Relaxed structures: amorphous Sb38Ge5Se57

A learned potential made each cell by melting and quenching, and DFT then relaxed it at 0 K.

A cell of the glass, with its volume free (5 Ge, 38 Sb and 57 Se atoms), relaxed in r2SCAN+rVV10:
100
Lattice="14.5353 0 0 0 14.5353 0 0 0 14.5353" pbc="T T T"
Sb 10.483 4.747 0.003
Ge 2.812 0.51 0.271
Se 6.412 9.186 0.291
Se 2.364 9.429 0.338
Sb 3.953 11.725 0.407
Se 10.517 12.404 0.623
Se 13.507 0.94 0.71
Se 1.795 5.822 1.047
Se 1.808 13.067 1.122
Se 10.173 7.738 1.24
Se 9.841 1.697 1.528
Sb 3.787 4.117 1.666
Se 12.81 4.796 1.695
Se 2.411 1.965 2.106
Sb 12.506 11.935 2.228
Sb 12.319 7.28 2.615
Sb 9.024 10.016 2.601
Sb 12.101 1.655 2.776
Sb 1.437 8.319 2.79
Se 4.958 11.366 2.879
Sb 7.279 6.113 2.98
Se 6.281 2.733 3.068
Sb 8.899 14.206 3.145
Sb 5.942 0.099 3.198
Se 3.98 7.843 3.18
Se 9.358 4.708 3.37
Se 1.089 10.803 3.82
Se 11.337 10.144 3.882
Se 12.013 13.773 3.982
Se 7.819 8.344 4.226
Ge 3.249 11.529 4.515
Se 7.954 11.715 4.58
Sb 0.71 14.309 4.695
Se 2.986 4.211 4.832
Sb 10.67 6.361 4.902
Ge 5.267 3.489 5.092
Se 0.958 7.179 5.344
Sb 8.948 1.515 5.382
Se 12.131 4.283 5.41
Se 3.191 13.71 5.428
Se 6.425 5.577 5.492
Sb 3.611 6.653 5.515
Sb 6.661 14.448 6.037
Se 0.702 1.792 6.33
Se 3.81 10.048 6.33
Sb 9.044 10.302 6.427
Se 14.306 12.819 6.608
Se 5.279 1.981 6.879
Sb 1.352 9.376 6.853
Sb 11.265 0.804 7.028
Se 12.664 7.703 7.35
Se 10.405 12.278 7.565
Sb 11.591 3.636 7.869
Se 8.969 6.907 8.008
Sb 12.662 10.46 8.076
Se 7.033 10.696 8.069
Sb 1.062 0.008 8.206
Se 0.201 4.776 8.348
Se 8.873 3.186 8.457
Se 2.438 7.957 8.761
Ge 11.051 7.45 9.085
Se 2.857 2.595 9.444
Sb 6.749 7.562 9.354
Se 7.746 14.25 9.361
Sb 9.944 1.048 9.6
Se 13.559 0.959 9.646
Se 0.16 11.366 9.599
Se 4.218 13.94 9.63
Sb 8.737 11.876 9.677
Sb 0.24 6.946 9.812
Se 6.009 5.184 10.04
Se 11.26 9.587 10.121
Sb 4.21 11.504 10.375
Sb 0.739 3.497 10.574
Se 11.711 5.786 10.63
Sb 8.334 4.49 10.902
Se 11.402 12.805 11.178
Se 8.204 8.319 11.402
Sb 4.039 1.332 11.499
Se 1.76 5.752 11.648
Se 7.437 2.17 11.761
Se 4.368 8.369 11.788
Sb 0.745 10.066 11.774
Sb 13.716 14.065 11.84
Se 6.355 11.73 11.914
Se 2.426 12.032 12.211
Ge 6.383 9.405 12.472
Se 11.598 3.276 12.587
Se 1.715 1.309 12.809
Sb 11.168 7.132 12.944
Sb 11.304 10.964 13.038
Sb 11.591 0.815 13.477
Se 4.451 3.88 13.654
Se 7.801 5.438 13.69
Se 13.633 7.446 13.707
Se 13.801 11.161 13.701
Sb 14.429 4.988 14.017
Sb 6.893 3.06 14.153
Se 4.987 14.477 14.187
Sb 4.232 7.648 14.395

A cell of the glass, with its volume free (5 Ge, 38 Sb and 57 Se atoms), relaxed in r2SCAN+rVV10:
100
Lattice="14.5021 0 0 0 14.5021 0 0 0 14.5021" pbc="T T T"
Sb 6.633 1.795 0.035
Se 10.081 10.341 0.058
Se 5.246 4.013 0.194
Sb 13.024 2.141 0.285
Sb 1.324 5.526 0.427
Sb 11.957 6.586 0.39
Sb 3.676 9.085 0.401
Sb 9.412 3.866 0.531
Se 13.297 12.473 0.486
Sb 5.188 12.938 0.697
Se 7.813 12.833 0.894
Sb 7.37 10.263 1.391
Sb 1.031 13.234 1.484
Se 4.883 0.801 1.755
Se 10.625 2.01 1.844
Ge 0.066 9.625 1.849
Se 1.878 8.029 2.111
Se 14.32 0.867 2.35
Sb 13.697 4.655 2.274
Se 9.731 5.748 2.369
Se 5.723 6.838 2.642
Se 12.487 8.667 2.586
Se 5.153 11.38 2.751
Se 3.056 4.099 2.883
Se 0.642 11.392 3.394
Se 7.386 2.927 3.577
Se 8.473 9.711 3.675
Se 10.707 12.557 3.751
Sb 8.852 14.459 3.798
Sb 11.022 4.059 3.969
Sb 13.851 6.923 4.055
Sb 0.908 3.113 4.203
Ge 6.876 8.059 4.333
Sb 3.8 6.21 4.4
Sb 5.088 2.454 4.786
Sb 3.16 9.894 4.814
Sb 6.274 13.66 5.105
Se 11.862 6.174 5.537
Se 8.337 6.615 5.502
Se 9.991 0.993 5.846
Sb 8.761 3.304 5.78
Ge 11.593 12.103 5.872
Se 5.227 8.555 6.018
Se 1.156 5.113 6.124
Se 12.076 9.834 6.058
Se 5.089 4.687 6.162
Se 1.514 8.445 6.151
Se 3.011 12.109 6.224
Se 13.934 13.109 6.282
Se 13.017 2.405 6.362
Se 2.299 1.411 6.555
Se 6.304 1.247 6.76
Se 6.913 11.995 6.978
Sb 13.366 4.711 7.635
Sb 0.051 0.866 7.829
Sb 2.744 3.735 7.828
Sb 8.082 7.922 7.775
Ge 4.716 12.042 7.834
Se 10.513 12.638 7.887
Sb 14.47 11.13 8.025
Se 10.494 7.226 8.485
Ge 1.898 8.613 8.591
Sb 11.689 10.498 8.807
Se 10.476 3.606 8.868
Se 3.286 6.477 9.038
Se 4.197 14.062 9.035
Se 7.135 5.905 9.197
Se 14.262 7.423 9.27
Se 0.543 3.482 9.517
Se 4.593 10.319 9.465
Se 8.564 0.212 9.788
Se 12.451 0.702 10.144
Se 0.484 12.391 10.236
Sb 9.503 5.586 10.253
Sb 6.454 1.589 10.376
Se 8.341 9.595 10.512
Sb 1.342 5.864 10.661
Sb 6.655 11.547 10.68
Sb 10.325 1.84 10.887
Sb 2.956 12.854 11.023
Se 3.734 3.502 11.2
Se 11.824 11.524 11.472
Se 1.596 0.524 11.619
Sb 6.295 8.179 11.846
Se 7.736 3.343 11.912
Sb 5.614 4.935 12.302
Sb 9.585 12.099 12.539
Se 5.552 0.343 12.559
Sb 12.963 14.254 12.655
Sb 10.209 8.236 13.014
Se 5.787 10.545 12.95
Se 3.787 7.262 13.116
Sb 2.904 2.038 13.253
Se 0.642 3.431 13.312
Se 11.4 4.368 13.355
Se 14.2 7.073 13.462
Se 10.493 14.342 13.535
Se 2.127 10.789 13.581
Se 7.925 7.177 13.721
Sb 14.117 10.189 13.8

A cell of the glass, with its volume free (5 Ge, 38 Sb and 57 Se atoms), relaxed in r2SCAN+rVV10:
100
Lattice="14.5077 0 0 0 14.5077 0 0 0 14.5077" pbc="T T T"
Se 0.544 1.922 0.238
Se 13.051 5.235 0.242
Se 6.07 4.789 0.277
Ge 1.772 7.436 0.828
Se 5.407 1.36 0.942
Sb 7.393 14.111 1.006
Sb 7.746 6.547 1.149
Sb 13.397 0.009 1.251
Se 3.935 8.424 1.272
Se 10.713 8.488 1.294
Se 9.319 4.476 1.627
Ge 9.354 10.395 1.765
Se 4.318 12.548 1.796
Se 7.055 10.005 1.923
Se 13.293 11.286 1.899
Se 11.382 1.609 1.972
Sb 0.196 4.198 2.042
Sb 1.909 11.431 2.072
Sb 3.506 0.442 2.519
Sb 6.243 3.58 2.587
Se 0.36 6.984 2.65
Se 3.68 3.722 3.138
Sb 11.137 5.538 3.148
Sb 4.136 7.121 3.472
Se 6.627 6.286 3.624
Sb 12.59 3.057 3.769
Se 9.925 11.52 3.82
Se 1.108 13.309 3.803
Sb 6.308 11.36 4.175
Se 8.569 0.61 4.312
Sb 12.417 10.998 4.396
Sb 9.446 8.168 4.869
Se 2.324 9.995 4.871
Se 4.533 0.23 4.984
Se 12.307 14.213 5.143
Se 9.638 5.62 5.318
Se 11.987 8.556 5.334
Sb 4.779 9.273 5.294
Se 0.803 4.158 5.361
Ge 6.684 1.073 5.669
Sb 1.539 6.582 5.684
Sb 3.592 3.225 5.757
Se 6.421 3.428 6.014
Sb 2.152 12.5 6.088
Sb 9.993 14.481 6.465
Sb 7.764 11.37 6.687
Se 10.31 2.527 6.948
Se 1.164 0.572 7.051
Ge 13.678 13.928 7.105
Sb 12.705 5.337 7.189
Se 3.524 5.6 7.165
Se 8.277 8.799 7.204
Se 5.268 11.576 7.179
Se 14.402 11.634 7.188
Sb 5.753 7.252 7.415
Se 7.052 0.086 7.777
Se 0.043 7.002 7.856
Se 11.08 10.845 8.127
Se 10.797 6.691 8.453
Se 2.501 9.473 8.765
Ge 11.623 2.099 8.873
Se 4.159 2.5 8.867
Sb 6.784 2.658 8.855
Se 13.493 3.541 9.005
Se 12.285 14.313 9.055
Sb 12.215 8.735 9.264
Sb 5.029 9.325 9.428
Se 6.319 5.449 9.631
Sb 4.321 0.086 9.829
Sb 1.88 11.804 9.86
Se 7.797 11.806 10.075
Se 2.292 5.517 10.334
Sb 10.272 11.651 10.474
Se 10.176 2.342 10.736
Sb 8.329 7.569 10.78
Se 14.311 10.802 11.108
Se 6.205 1.261 11.316
Sb 11.242 4.761 11.279
Se 2.269 0.549 11.395
Se 10.581 9.134 11.418
Sb 4.565 5.194 11.606
Se 13.617 6.985 11.679
Sb 1.173 8.646 11.689
Se 3.717 11.452 11.74
Sb 4.556 8.018 12.022
Sb 8.227 14.146 11.974
Sb 0.584 4.906 12.259
Se 9.175 5.797 12.446
Sb 13.574 1.673 12.564
Se 6.981 8.534 12.788
Sb 3.312 13.547 13.319
Se 6.706 12.675 13.461
Se 12.297 14.056 13.453
Sb 11.545 3.338 13.787
Se 8.733 1.246 14.098
Se 2.386 5.49 14.099
Se 0.752 9.227 14.205
Sb 12.083 10.21 14.349
Se 9.956 11.75 14.42
Se 1.066 12.757 14.382

A cell of the glass, with its volume free (5 Ge, 38 Sb and 57 Se atoms), relaxed in r2SCAN+rVV10:
100
Lattice="14.5135 0 0 0 14.5135 0 0 0 14.5135" pbc="T T T"
Sb 1.735 11.795 0.057
Se 14.442 8.059 0.176
Se 5.819 1.924 0.43
Sb 11.829 7.781 0.394
Sb 5.583 13.203 0.371
Sb 3.218 2.195 0.543
Sb 10.963 3.487 0.76
Se 5.924 10.646 0.943
Se 13.424 4.301 1.004
Sb 4.758 6.503 1.368
Se 3.18 13.412 1.413
Se 7.066 5.305 1.573
Se 2.689 9.4 1.822
Se 9.564 10.011 1.879
Ge 10.456 12.242 1.93
Se 12.841 12.012 2
Ge 8.626 0.512 2.196
Ge 6.22 3.269 2.417
Se 0.399 0.927 2.452
Se 11.321 1.787 2.716
Sb 0.46 8.31 2.663
Se 6.425 13.778 2.777
Se 1.48 5.955 3.115
Sb 13.566 3.02 3.251
Sb 6.884 11.103 3.314
Se 4.117 3.469 3.435
Se 5.827 8.125 3.503
Se 7.993 2.491 3.739
Se 10.68 5.421 3.734
Se 9.745 13.425 3.843
Sb 13.363 13.815 3.835
Ge 3.884 9.354 3.943
Sb 11.362 7.903 4.097
Se 0.901 12.238 4.341
Se 3.158 0.475 4.638
Se 4.622 11.437 4.695
Se 8.899 8.44 4.835
Sb 8.405 5.861 4.973
Sb 1.803 6.223 5.721
Sb 5.292 1.506 5.757
Se 2.498 8.746 5.784
Sb 13.892 10.039 5.769
Sb 4.635 5.357 5.885
Sb 1.37 2.417 6.117
Sb 2.405 13.167 6.334
Se 12.589 7.664 6.352
Se 11.981 11.697 6.454
Se 11.592 0.737 7.028
Sb 11.151 3.374 6.967
Se 8.426 2.766 7.205
Se 9.456 5.982 7.405
Sb 9.067 0.102 7.461
Se 0.796 0.338 7.526
Sb 10.428 9.739 7.517
Se 5.669 14.064 7.528
Sb 3.794 3.201 7.615
Sb 6.252 8.773 7.568
Se 14.106 3.8 7.661
Se 8.575 11.702 7.804
Se 0.601 10.269 8.054
Se 4.979 6.67 8.258
Sb 7.672 4.654 8.901
Se 1.551 6.717 9.061
Se 8.271 8.401 9.279
Sb 13.338 11.76 9.323
Se 5.282 10.448 9.356
Ge 1.435 4.26 9.469
Se 12.143 6.288 9.487
Sb 4.636 0.545 9.704
Sb 11.921 3.655 9.751
Se 11.633 9.863 9.812
Sb 9.822 0.93 10.106
Sb 7.722 10.894 10.138
Se 2.38 13.023 10.072
Se 6.2 2.59 10.548
Sb 2.303 10.455 10.797
Se 9.416 4.401 10.936
Sb 14.274 6.89 10.971
Se 10.761 13.237 11.097
Se 6.169 13.452 11.167
Se 13.988 0.813 11.58
Sb 10.175 6.961 11.569
Se 0.256 4.486 11.682
Sb 3.736 5.153 11.722
Se 14.411 10.878 11.7
Sb 7.647 0.953 11.993
Se 6.242 5.662 12.172
Sb 1.457 13.978 12.327
Se 3.099 7.561 12.356
Se 3.204 1.374 12.501
Se 10.972 2.016 13.091
Se 11.944 5.855 13.139
Se 3.612 10.938 13.055
Se 11.501 9.698 13.187
Sb 12.089 14.186 13.183
Sb 5.606 7.873 13.348
Sb 8.984 10.097 13.833
Se 8.638 7.445 13.934
Se 3.108 4.713 14.28
Se 9.579 13.102 14.444

A cell of the glass, with its volume free (5 Ge, 38 Sb and 57 Se atoms), relaxed in r2SCAN+rVV10:
100
Lattice="14.6575 0 0 0 14.6575 0 0 0 14.6575" pbc="T T T"
Sb 13.493 5.973 0.062
Se 14.403 10.156 0.195
Sb 5.366 1.076 0.444
Sb 4.657 7.187 0.523
Se 13.727 13.729 0.5
Se 1.419 5.967 0.595
Se 7.273 7.274 0.706
Se 7.907 1.335 0.79
Sb 7.707 4.671 0.813
Se 10.949 8.375 0.905
Sb 9.02 10.223 0.906
Sb 1.149 12.263 1.234
Se 10.928 11.988 1.393
Se 11.244 1.356 1.518
Ge 12.418 10.148 1.489
Se 2.119 0.537 1.621
Sb 14.059 1.36 1.667
Se 4.936 13.51 1.725
Sb 11.121 3.902 2.084
Se 4.788 10.038 2.226
Sb 7.366 13.09 2.488
Se 4.138 5.909 2.741
Se 5.468 2.253 2.924
Se 8.804 4.366 3.172
Sb 14.516 7.687 3.474
Sb 3.418 0.836 3.817
Sb 2.973 9.048 3.826
Se 13.134 9.844 3.76
Se 8.158 9.567 4.002
Se 14.042 0.499 4.199
Sb 6.133 6.846 4.171
Sb 6.095 11.146 4.231
Sb 7.489 0.828 4.319
Se 12.573 6.044 4.274
Se 2.391 3.239 4.426
Sb 11.41 0.436 4.524
Sb 13.882 3.456 4.667
Se 2.213 11.259 4.868
Se 11.335 2.974 5.187
Se 8.497 13.124 5.419
Se 4.648 8.386 5.713
Se 6.395 4.775 5.851
Se 0.57 7.772 6.007
Se 9.512 7.084 6.17
Se 5.719 1.081 6.345
Se 11.048 10.575 6.294
Sb 12.257 7.464 6.573
Sb 8.654 9.508 6.553
Sb 0.376 10.276 6.907
Sb 2.436 3.115 7.007
Ge 10.17 12.649 7.06
Se 11.865 14.291 7.059
Se 14.512 3.528 7.179
Se 2.919 5.648 7.381
Sb 3.194 12.674 7.705
Ge 5.263 5.462 7.786
Ge 7.14 13.627 7.845
Se 5.567 11.759 7.856
Se 9.004 2.727 7.984
Se 11.971 5.316 8.005
Ge 6.718 2.136 8.329
Se 2.497 10.21 8.4
Se 6.232 7.498 8.563
Sb 9.551 5.895 8.777
Se 13.776 8.664 8.98
Se 8.96 12.201 9.04
Se 13.934 12.547 9.415
Se 5.439 3.779 9.46
Sb 11.771 10.233 9.549
Sb 0.636 0.14 9.591
Sb 9.77 0.79 9.687
Se 6.638 0.39 9.901
Se 12.185 1.972 9.859
Se 9.835 8.337 9.961
Se 3.043 13.83 10.089
Sb 2.55 7.393 10.424
Sb 13.361 4.815 10.896
Sb 5.183 10.532 11.024
Se 10.605 4.774 11.143
Se 1.808 4.949 11.089
Sb 5.405 7.617 11.083
Sb 2.324 10.951 11.691
Se 11.316 13.46 11.882
Se 0.246 0.527 12.09
Se 9.198 1.725 12.141
Se 12.058 10.25 12.107
Sb 13.664 12.386 12.05
Sb 13.337 7.458 12.224
Sb 12.172 1.231 12.342
Sb 10.422 7.104 12.375
Se 2.015 8.505 12.691
Se 6.252 13.73 12.849
Se 8.567 10.633 13.005
Se 13.608 3.756 13.386
Sb 2.29 4.192 13.56
Se 4.73 5.105 13.55
Sb 8.718 14.239 13.637
Sb 6.11 11.215 13.719
Se 2.872 12.267 13.925
Se 10.066 4.616 14.379

A cell of the glass, with its volume free (5 Ge, 38 Sb and 57 Se atoms), relaxed in r2SCAN+rVV10:
100
Lattice="14.569 0 0 0 14.569 0 0 0 14.569" pbc="T T T"
Se 14.163 4.298 0.158
Sb 0 1.743 0.311
Se 14.147 10.895 0.271
Ge 9.993 5.084 0.396
Sb 8.314 13.717 0.48
Se 6.046 11.35 0.646
Se 4.889 4.131 0.697
Sb 3.763 1.807 1.044
Sb 2.958 5.831 1.096
Ge 1.716 10.295 1.156
Se 12.013 13.993 1.154
Se 10.411 9.308 1.255
Se 2.577 12.523 1.703
Sb 11.192 2.401 1.781
Se 13.969 7.521 1.837
Se 4.661 7.441 2.346
Sb 8.01 9.206 2.309
Sb 13.811 12.482 2.296
Ge 4.723 12 2.525
Se 7.294 2.468 2.611
Se 10.464 4.811 2.683
Sb 14.013 5.006 2.713
Sb 9.154 0.671 2.854
Sb 6.644 5.704 2.855
Sb 1.327 8.552 3.248
Se 2.007 4.763 3.282
Se 8.969 11.344 3.48
Se 5.813 13.807 3.504
Se 0.296 1.102 3.758
Sb 12.173 10.715 3.906
Se 8.079 7.467 4.256
Se 4.728 10.454 4.343
Se 0.233 10.468 4.638
Se 5.247 4.706 4.843
Se 11.652 13.038 4.983
Sb 2.51 1.612 5.162
Sb 6.595 2.483 5.191
Se 11.767 2.619 5.349
Se 13.741 6.611 5.422
Sb 11.395 7.688 5.765
Sb 8.301 10.753 5.913
Sb 5.786 12.324 5.878
Sb 13.625 0.936 6.013
Se 2.709 13.702 6.051
Se 8.468 3.935 6.307
Se 2.59 7.77 6.379
Sb 5.199 7.941 6.511
Se 8.806 0.14 6.554
Se 0.981 2.642 6.992
Se 12.116 9.786 7.222
Sb 2.401 10.237 7.242
Sb 10.258 12.555 7.156
Sb 10.08 2.242 7.428
Sb 13.284 4.952 7.462
Se 4.709 2.508 7.621
Sb 3.443 4.688 7.701
Se 14.315 12.4 7.738
Se 10.953 6.108 7.835
Se 5.05 10.197 7.891
Sb 1.733 13.978 8.441
Se 5.239 6.475 8.699
Se 8.692 8.897 8.679
Se 0.224 6.687 8.788
Sb 6.44 0.277 8.937
Sb 11.198 8.92 9.503
Se 12.228 0.34 9.628
Sb 6.906 4.016 9.569
Se 7.364 12.539 9.65
Se 1.512 9.768 9.659
Ge 13.341 12.766 9.858
Se 8.137 1.751 10.217
Se 2.676 4.138 10.23
Se 12.426 3.923 10.408
Sb 2.646 11.973 10.402
Se 4.387 0.615 10.622
Sb 14.069 1.871 10.721
Sb 7.564 7.667 10.742
Se 11.687 11.299 10.72
Sb 2.698 6.781 10.794
Se 8.792 5.354 10.862
Sb 13.369 6.371 10.944
Se 0.54 13.089 11.489
Se 5.548 10.104 11.623
Sb 4.836 3.69 11.763
Se 9.305 9.239 12.096
Sb 7.049 12.209 12.207
Se 4.66 6.287 12.496
Se 0.783 6.488 12.558
Sb 4.602 13.722 12.796
Se 13.044 1.039 12.938
Se 9.58 14.476 12.873
Se 2.252 1.775 13.515
Se 2.665 9.468 13.692
Se 11.629 6.396 13.779
Ge 9.881 7.964 13.968
Sb 5.205 9.086 14.016
Se 9.879 2.942 14.1
Sb 10.685 12.46 14.076
Se 5.809 0.938 14.266
Se 8.072 6.499 14.561
